Relaxed crystal structures

VMn2Bi3 (R-3c), relaxed in r2SCAN+rVV10:
{"group": "R-3c", "cell": {"a": 7.283, "c": 18.562}, "sites": [["V", "6b", 0, 0, 0], ["Mn", "12c", 0, 0, 0.3319], ["Bi", "18e", 0.3369, 0, 0.25]]}

Hf2VMn3 (P63/mmc), relaxed in r2SCAN+rVV10:
{"group": "P6_3/mmc", "cell": {"a": 5.206, "c": 7.835}, "sites": [["Hf", "4f", "1/3", "2/3", 0.0606], ["V", "2a", 0, 0, 0], ["Mn", "6h", 0.8293, 0.6586, 0.25]]}

MnV5Te6 (P-31m), relaxed in r2SCAN+rVV10:
{"group": "P-31m", "cell": {"a": 7.244, "c": 6.058}, "sites": [["Mn", "1a", 0, 0, 0], ["V", "2c", "1/3", "2/3", 0], ["V", "1b", 0, 0, 0.5], ["V", "2d", "1/3", "2/3", 0.5], ["Te", "6k", 0.3358, 0, 0.2534]]}

LiMn3V2Te6 (P-31m), relaxed in r2SCAN+rVV10:
{"group": "P-31m", "cell": {"a": 7.15, "c": 6.324}, "sites": [["Mn", "1a", 0, 0, 0], ["Mn", "2c", "1/3", "2/3", 0], ["Li", "1b", 0, 0, 0.5], ["V", "2d", "1/3", "2/3", 0.5], ["Te", "6k", 0.3361, 0, 0.2543]]}

Cr3HfV2Te6 (P-31m), relaxed in r2SCAN+rVV10:
{"group": "P-31m", "cell": {"a": 7.089, "c": 6.511}, "sites": [["Cr", "1a", 0, 0, 0], ["Cr", "2c", "1/3", "2/3", 0], ["Hf", "1b", 0, 0, 0.5], ["V", "2d", "1/3", "2/3", 0.5], ["Te", "6k", 0.3383, 0, 0.2533]]}

Bi2Cr4V3Te6 (P-3m1), relaxed in r2SCAN+rVV10:
{"group": "P-3m1", "cell": {"a": 8.312, "c": 5.896}, "sites": [["Cr", "1a", 0, 0, 0], ["Cr", "3e", 0.5, 0, 0], ["V", "3f", 0.5, 0, 0.5], ["Te", "6i", 0.1672, 0.8328, 0.2444], ["Bi", "2d", "1/3", "2/3", 0.752]]}

Th2VMn3 (P63/mmc), relaxed in r2SCAN+rVV10:
{"group": "P6_3/mmc", "cell": {"a": 5.577, "c": 8.87}, "sites": [["Th", "4f", "1/3", "2/3", 0.0677], ["V", "2a", 0, 0, 0], ["Mn", "6h", 0.8352, 0.6704, 0.25]]}

BiMnV2Te2 (P-3m1), relaxed in r2SCAN+rVV10:
{"group": "P-3m1", "cell": {"a": 4.203, "c": 18.063}, "sites": [["V", "1a", 0, 0, 0], ["Mn", "2c", 0, 0, 0.168], ["V", "2c", 0, 0, 0.3393], ["V", "1b", 0, 0, 0.5], ["Te", "2d", "1/3", "2/3", 0.0816], ["Bi", "2d", "1/3", "2/3", 0.7437], ["Te", "2d", "1/3", "2/3", 0.4188]]}

V2MnBiPo2 (P-3m1), relaxed in r2SCAN+rVV10:
{"group": "P-3m1", "cell": {"a": 4.304, "c": 18.519}, "sites": [["V", "1a", 0, 0, 0], ["Mn", "2c", 0, 0, 0.1645], ["V", "2c", 0, 0, 0.3332], ["V", "1b", 0, 0, 0.5], ["Bi", "2d", "1/3", "2/3", 0.0791], ["Po", "2d", "1/3", "2/3", 0.7488], ["Po", "2d", "1/3", "2/3", 0.4168]]}

Mn2TaV3Sb2Te4 (P-3m1), relaxed in r2SCAN+rVV10:
{"group": "P-3m1", "cell": {"a": 4.154, "c": 18.238}, "sites": [["Ta", "1a", 0, 0, 0], ["Mn", "2c", 0, 0, 0.1657], ["V", "2c", 0, 0, 0.3341], ["V", "1b", 0, 0, 0.5], ["Sb", "2d", "1/3", "2/3", 0.0829], ["Te", "2d", "1/3", "2/3", 0.7469], ["Te", "2d", "1/3", "2/3", 0.4174]]}

TaVMn (Imma), relaxed in r2SCAN+rVV10:
{"group": "Imma", "cell": {"a": 5.007, "b": 4.921, "c": 6.865}, "sites": [["V", "4a", 0, 0, 0], ["Mn", "4c", 0.25, 0.25, 0.25], ["Ta", "4e", 0, 0.25, 0.6231]]}

HfVFe (Imma), relaxed in r2SCAN+rVV10:
{"group": "Imma", "cell": {"a": 5.034, "b": 5.127, "c": 7.008}, "sites": [["V", "4a", 0, 0, 0], ["Fe", "4c", 0.25, 0.25, 0.25], ["Hf", "4e", 0, 0.25, 0.6222]]}

VMnSb (P4/nmm), relaxed in r2SCAN+rVV10:
{"group": "P4/nmm", "origin": 1, "cell": {"a": 3.934, "c": 6.77}, "sites": [["V", "2a", 0, 0, 0], ["Mn", "2c", 0, 0.5, 0.3064], ["Sb", "2c", 0, 0.5, 0.7152]]}
